Relaxed structures: I4/mmm TaNi2(001) on P-43m Cu3VSe4(110)

9 cells of TaNi2(001) on 2 of Cu3VSe4(110), with [010] along [1-11]; the film is strained by +2.1% and −3.7% in the plane and +0.7% along its normal. The learned potential PET-MAD placed the film on the substrate, for up to three pairs of terminations. DFT then relaxed up to 6 Å on each side of the interface, with the rest of the substrate held and the rest of the film rigid, and the same atoms of each slab alone.

The interface (36 Cu, 54 Ni, 48 Se, 27 Ta and 12 V atoms), relaxed in r2SCAN+rVV10:
177
Lattice="5.5464 7.8438 0 -5.5464 7.8438 0 0 0 48" pbc="T T F"
Se -1.436 7.862 6.942
Se 4.11 7.862 6.942
Cu -2.455 9.85 7.403
Cu 3.091 9.85 7.403
Se -4.083 5.954 8.8
Se 1.463 5.954 8.8
Cu -0.004 7.845 8.85
Cu 5.542 7.845 8.85
Se 1.378 1.976 8.926
V -2.786 7.822 8.877
V 2.76 7.822 8.877
Se 1.378 9.82 8.926
Cu -2.814 5.874 10.814
Cu 2.732 5.874 10.814
Se -1.419 7.818 10.785
Se 4.127 7.818 10.785
Cu -2.753 9.796 10.846
Cu 2.793 9.796 10.846
Se -1.419 3.928 10.88
Se -1.419 11.772 10.88
Se 1.415 2.002 12.796
V -2.773 3.922 12.796
Cu 0 3.922 12.796
V 2.773 3.922 12.796
Se -4.131 5.842 12.796
Se 1.415 5.842 12.796
Se 1.415 9.845 12.796
Cu 0 11.766 12.796
Se -1.415 3.922 14.717
Se -1.415 11.766 14.717
Cu -2.773 5.883 14.757
Cu 2.773 5.883 14.757
Se -1.415 7.844 14.798
Se 4.131 7.844 14.798
Cu -2.773 9.805 14.757
Cu 2.773 9.805 14.757
Cu 0 0 16.718
Se -4.131 5.923 16.718
Se 1.415 5.923 16.718
V -2.773 7.844 16.718
Cu 0 7.844 16.718
V 2.773 7.844 16.718
Se -4.131 9.764 16.718
Se 1.415 9.764 16.718
Se -1.415 7.844 18.639
Se 4.131 7.844 18.639
Se -1.415 3.922 18.72
Cu -2.773 5.883 18.679
Cu 2.773 5.883 18.679
Cu -2.773 9.805 18.679
Cu 2.773 9.805 18.679
Se -1.415 11.766 18.72
Se 1.415 2.002 20.64
V -2.773 3.922 20.64
Cu 0 3.922 20.64
V 2.773 3.922 20.64
Se -4.131 5.842 20.64
Se 1.415 5.842 20.64
Se 1.415 9.845 20.64
Cu 0 11.766 20.64
Se -1.415 3.922 22.561
Cu -2.773 5.883 22.601
Cu 2.773 5.883 22.601
Se -1.415 7.844 22.642
Se 4.131 7.844 22.642
Cu -2.773 9.805 22.601
Cu 2.773 9.805 22.601
Se -1.415 11.766 22.561
Cu 0 0 24.562
Se -4.131 5.923 24.562
Se 1.415 5.923 24.562
V -2.773 7.844 24.562
Cu 0 7.844 24.562
V 2.773 7.844 24.562
Se -4.131 9.764 24.562
Se 1.415 9.764 24.562
Cu -2.662 5.839 26.416
Se -1.399 7.872 26.439
Se 4.093 7.809 26.474
Cu -2.79 9.82 26.524
Cu 2.838 9.862 26.496
Cu 2.677 5.872 26.594
Se -1.324 3.937 26.85
Se -1.549 11.776 27.032
Se 1.097 10.18 28.138
Se 1.087 13.688 28.131
Se 1.034 1.854 28.224
V 2.581 11.878 28.575
Se 1.401 5.549 28.911
V -2.863 11.28 28.925
Cu -0.249 3.738 29.058
Cu -0.508 8.992 29.291
Cu -0.833 13.003 29.259
Se -1.682 6.868 29.428
Cu -4.124 7.779 29.434
Se 3.372 8.451 29.621
Ni 1.628 9.648 30.444
Ni 0.922 2.141 30.618
Ni -1.992 4.14 30.672
Ni 0.321 6.894 30.67
Ni 4.912 7.291 30.7
Ni -0.667 11.021 30.708
Ni 1.346 13.532 30.651
Ni 2.841 5.009 30.76
Ni -2.329 8.753 30.771
Ta -1.383 1.96 31.74
Ta 0.429 4.551 31.769
Ta -1.962 6.292 31.95
Ta 2.425 7.257 31.88
Ta -0.156 8.92 32.047
Ta -4.387 8.018 32.124
Ta -2.682 10.743 32.078
Ta 1.635 11.497 32.077
Ta -0.734 13.225 32.104
Ni 0.668 2.395 33.227
Ni -1.667 4.109 33.243
Ni 0.226 6.67 33.224
Ni 2.079 9.35 33.234
Ni 2.556 5.096 33.287
Ni -4.081 5.838 33.343
Ni 4.487 7.667 33.284
Ni -2.248 8.511 33.345
Ni -0.513 11.033 33.375
Ni 0.462 4.538 34.545
Ni -1.94 6.313 34.573
Ni 2.322 7.217 34.57
Ni -4.449 8.059 34.615
Ni -0.083 8.878 34.595
Ni 4.152 9.806 34.57
Ni -2.679 10.687 34.605
Ni 1.707 11.515 34.599
Ni -0.761 13.286 34.604
Ta 0.783 2.385 35.907
Ta -1.682 4.128 35.907
Ta 2.632 4.999 35.907
Ta -4.147 5.871 35.907
Ta 0.167 6.742 35.907
Ta 4.481 7.614 35.907
Ta -2.299 8.486 35.907
Ta 2.015 9.357 35.907
Ta -0.45 11.1 35.907
Ni -1.373 1.95 37.219
Ni 0.476 4.564 37.219
Ni -1.989 6.307 37.219
Ni 2.324 7.179 37.219
Ni -4.455 8.051 37.219
Ni -0.141 8.922 37.219
Ni -2.606 10.665 37.219
Ni 1.708 11.537 37.219
Ni -0.757 13.28 37.219
Ni 0.785 2.385 38.486
Ni -1.68 4.128 38.486
Ni 2.634 5 38.486
Ni -4.145 5.871 38.486
Ni 0.169 6.743 38.486
Ni 4.483 7.615 38.486
Ni -2.296 8.486 38.486
Ni 2.018 9.358 38.486
Ni -0.447 11.101 38.486
Ta -1.369 1.946 39.852
Ta 0.479 4.56 39.852
Ta -1.986 6.303 39.852
Ta 2.328 7.175 39.852
Ta -4.451 8.047 39.852
Ta -0.137 8.918 39.852
Ta -2.602 10.661 39.852
Ta 1.712 11.533 39.852
Ta -0.753 13.276 39.852
Ni 0.788 2.382 41.097
Ni -1.677 4.125 41.097
Ni 2.637 4.997 41.097
Ni -4.142 5.868 41.097
Ni 0.172 6.74 41.097
Ni 4.486 7.612 41.097
Ni -2.293 8.483 41.097
Ni 2.021 9.355 41.097
Ni -0.444 11.098 41.097

The strained slab of I4/mmm TaNi2(001) alone (54 Ni and 27 Ta atoms), relaxed in r2SCAN+rVV10:
81
Lattice="5.5464 7.8438 0 -5.5464 7.8438 0 0 0 24" pbc="T T F"
Ni 0.782 2.381 6.814
Ni -1.683 4.124 6.814
Ni 2.631 4.995 6.814
Ni -4.148 5.867 6.814
Ni 0.166 6.738 6.814
Ni 4.48 7.61 6.814
Ni -2.299 8.481 6.814
Ni 2.015 9.353 6.814
Ni -0.45 11.096 6.814
Ta -1.374 1.945 8.072
Ta 0.474 4.559 8.072
Ta -1.991 6.303 8.072
Ta 2.323 7.174 8.072
Ta -4.456 8.046 8.072
Ta -0.142 8.917 8.072
Ta -2.607 10.66 8.072
Ta 1.707 11.532 8.072
Ta -0.758 13.275 8.072
Ni 0.783 2.381 9.403
Ni -1.682 4.124 9.403
Ni 2.632 4.996 9.403
Ni -4.147 5.867 9.403
Ni 0.166 6.739 9.403
Ni 4.48 7.61 9.403
Ni -2.299 8.482 9.403
Ni 2.015 9.353 9.403
Ni -0.45 11.096 9.403
Ni -1.374 1.945 10.673
Ni 0.475 4.56 10.673
Ni -1.99 6.303 10.673
Ni 2.324 7.174 10.673
Ni -4.455 8.046 10.673
Ni -0.142 8.918 10.673
Ni -2.607 10.661 10.673
Ni 1.707 11.532 10.673
Ni -0.758 13.275 10.673
Ta 0.783 2.381 12.001
Ta -1.682 4.124 12.001
Ta 2.632 4.995 12.001
Ta -4.147 5.867 12.001
Ta 0.166 6.738 12.001
Ta 4.48 7.61 12.001
Ta -2.299 8.481 12.001
Ta 2.015 9.353 12.001
Ta -0.45 11.096 12.001
Ni -1.373 1.946 13.314
Ni 0.476 4.561 13.314
Ni -1.99 6.303 13.314
Ni 2.324 7.175 13.314
Ni -4.455 8.047 13.314
Ni -0.141 8.918 13.314
Ni -2.606 10.661 13.314
Ni 1.708 11.533 13.314
Ni -0.757 13.276 13.314
Ni 0.785 2.381 14.581
Ni -1.68 4.124 14.581
Ni 2.634 4.996 14.581
Ni -4.145 5.867 14.581
Ni 0.169 6.739 14.581
Ni 4.483 7.611 14.581
Ni -2.296 8.482 14.581
Ni 2.018 9.354 14.581
Ni -0.448 11.097 14.581
Ta -1.369 1.942 15.946
Ta 0.479 4.556 15.946
Ta -1.986 6.299 15.946
Ta 2.328 7.171 15.946
Ta -4.451 8.043 15.946
Ta -0.137 8.914 15.946
Ta -2.602 10.657 15.946
Ta 1.712 11.529 15.946
Ta -0.753 13.272 15.946
Ni 0.788 2.378 17.192
Ni -1.677 4.121 17.192
Ni 2.637 4.993 17.192
Ni -4.142 5.864 17.192
Ni 0.172 6.736 17.192
Ni 4.486 7.608 17.192
Ni -2.293 8.479 17.192
Ni 2.02 9.351 17.192
Ni -0.445 11.094 17.192
